Relaxed surfaces of Ti3CO3 (P21/m)

Miller indices refer to the conventional cell with roughly a = 6.1 Å, b = 3.0 Å, c = 8.3 Å, beta = 92.3°. A slab's termination, or an adsorbate's site, needn't be the most stable one. Unless it was free, the lattice is the bulk crystal's, which may come from another functional.

A (001) slab (2 C, 6 O and 6 Ti atoms), relaxed in RPBE:
14
Lattice="3.0245 0 0 0 6.1358 0 0 0 21.0827" pbc="T T F"
O 0.756 0.731 7.378
O 0.756 4.257 7.393
Ti 2.268 5.622 7.466
Ti 0.756 4.033 9.324
Ti 0.756 0.89 9.475
C 2.268 5.515 9.461
O 2.268 2.487 9.554
O 0.756 3.927 11.529
C 0.756 0.9 11.622
Ti 2.268 5.525 11.608
Ti 2.268 2.382 11.758
Ti 0.756 0.793 13.617
O 2.268 2.158 13.69
O 2.268 5.684 13.705

A (001) slab with H added as an adsorbate (4 C, 1 H, 12 O and 12 Ti atoms), relaxed in RPBE with the first 14 atoms held:
29
Lattice="6.0489 0 0 0 6.1358 0 0 0 21.0827" pbc="T T F"
O 0.756 0.731 6.128
O 3.781 0.731 6.128
O 0.756 4.257 6.143
O 3.781 4.257 6.143
Ti 2.268 5.622 6.216
Ti 5.293 5.622 6.216
Ti 0.756 4.033 8.074
Ti 3.781 4.033 8.074
Ti 0.756 0.89 8.225
Ti 3.781 0.89 8.225
C 2.268 5.515 8.211
C 5.293 5.515 8.211
O 2.268 2.487 8.304
O 5.293 2.487 8.304
O 0.749 3.929 10.277
O 3.788 3.929 10.277
Ti 5.293 5.521 10.311
C 0.756 0.888 10.362
C 3.78 0.888 10.362
Ti 2.268 2.362 10.42
Ti 2.268 5.535 10.368
Ti 5.293 2.334 10.457
Ti 0.823 0.887 12.359
Ti 3.713 0.887 12.359
O 5.293 2.113 12.511
O 2.268 2.185 12.475
O 2.268 5.704 12.507
O 5.293 5.579 12.578
H 5.293 4.683 12.957

A (001) slab with H added as an adsorbate (4 C, 1 H, 12 O and 12 Ti atoms), relaxed in RPBE with the first 14 atoms held:
29
Lattice="6.0489 0 0 0 6.1358 0 0 0 21.0827" pbc="T T F"
O 0.756 0.731 6.128
O 3.781 0.731 6.128
O 0.756 4.257 6.143
O 3.781 4.257 6.143
Ti 2.268 5.622 6.216
Ti 5.293 5.622 6.216
Ti 0.756 4.033 8.074
Ti 3.781 4.033 8.074
Ti 0.756 0.89 8.225
Ti 3.781 0.89 8.225
C 2.268 5.515 8.211
C 5.293 5.515 8.211
O 2.268 2.487 8.304
O 5.293 2.487 8.304
O 0.756 3.919 10.297
O 3.781 3.922 10.272
C 0.756 0.899 10.381
C 3.78 0.905 10.396
Ti 2.259 5.532 10.362
Ti 5.303 5.533 10.362
Ti 2.244 2.369 10.553
Ti 5.317 2.369 10.553
Ti 3.78 0.809 12.396
O 2.295 2.154 12.43
O 5.265 2.155 12.429
O 2.261 5.67 12.436
O 5.301 5.67 12.435
Ti 0.756 0.723 12.64
H 0.748 0.965 14.367

A (001) slab with OH added as an adsorbate (4 C, 1 H, 13 O and 12 Ti atoms), relaxed in RPBE with the first 14 atoms held:
30
Lattice="6.0489 0 0 0 6.1358 0 0 0 21.0827" pbc="T T F"
O 0.756 0.731 6.128
O 3.781 0.731 6.128
O 0.756 4.257 6.143
O 3.781 4.257 6.143
Ti 2.268 5.622 6.216
Ti 5.293 5.622 6.216
Ti 0.756 4.033 8.074
Ti 3.781 4.033 8.074
Ti 0.756 0.89 8.225
Ti 3.781 0.89 8.225
C 2.268 5.515 8.211
C 5.293 5.515 8.211
O 2.268 2.487 8.304
O 5.293 2.487 8.304
O 0.756 3.92 10.297
O 3.781 3.924 10.27
C 0.756 0.902 10.392
C 3.78 0.907 10.385
Ti 2.259 5.536 10.368
Ti 5.302 5.536 10.368
Ti 2.247 2.371 10.54
Ti 5.314 2.37 10.54
Ti 3.781 0.795 12.371
O 2.295 2.162 12.425
O 5.267 2.162 12.425
O 2.254 5.675 12.419
O 5.307 5.675 12.418
Ti 0.757 0.769 12.717
O 0.751 0.963 14.554
H 0.747 1.798 15.046

A (001) slab with OH added as an adsorbate (4 C, 1 H, 13 O and 12 Ti atoms), relaxed in RPBE with the first 14 atoms held:
30
Lattice="6.0489 0 0 0 6.1358 0 0 0 21.0827" pbc="T T F"
O 0.756 0.731 6.128
O 3.781 0.731 6.128
O 0.756 4.257 6.143
O 3.781 4.257 6.143
Ti 2.268 5.622 6.216
Ti 5.293 5.622 6.216
Ti 0.756 4.033 8.074
Ti 3.781 4.033 8.074
Ti 0.756 0.89 8.225
Ti 3.781 0.89 8.225
C 2.268 5.515 8.211
C 5.293 5.515 8.211
O 2.268 2.487 8.304
O 5.293 2.487 8.304
O 0.746 3.926 10.266
O 3.791 3.926 10.266
C 0.748 0.905 10.431
C 3.789 0.905 10.431
Ti 2.269 5.54 10.353
Ti 5.293 5.539 10.367
Ti 2.268 2.394 10.511
Ti 5.293 2.364 10.597
O 2.266 2.305 12.323
O 2.268 5.57 12.279
Ti 0.822 0.768 12.549
O 5.29 2.133 12.497
O 5.294 5.727 12.527
Ti 3.724 0.773 12.557
O 2.294 0.796 14.219
H 2.294 1.676 14.639

A (001) slab (4 C, 12 O and 12 Ti atoms), relaxed in RPBE with the first 14 atoms held:
28
Lattice="6.0489 0 0 0 6.1358 0 0 0 21.0827" pbc="T T F"
O 0.756 0.731 6.128
O 3.781 0.731 6.128
O 0.756 4.257 6.143
O 3.781 4.257 6.143
Ti 2.268 5.622 6.216
Ti 5.293 5.622 6.216
Ti 0.756 4.033 8.074
Ti 3.781 4.033 8.074
Ti 0.756 0.89 8.225
Ti 3.781 0.89 8.225
C 2.268 5.515 8.211
C 5.293 5.515 8.211
O 2.268 2.487 8.304
O 5.293 2.487 8.304
O 0.756 3.928 10.279
O 3.781 3.928 10.276
C 0.756 0.9 10.372
C 3.78 0.9 10.372
Ti 2.268 5.524 10.353
Ti 5.293 5.524 10.353
Ti 2.267 2.385 10.507
Ti 5.294 2.384 10.507
Ti 0.757 0.794 12.365
Ti 3.781 0.789 12.365
O 2.266 2.162 12.435
O 5.296 2.162 12.434
O 2.269 5.685 12.456
O 5.292 5.686 12.455
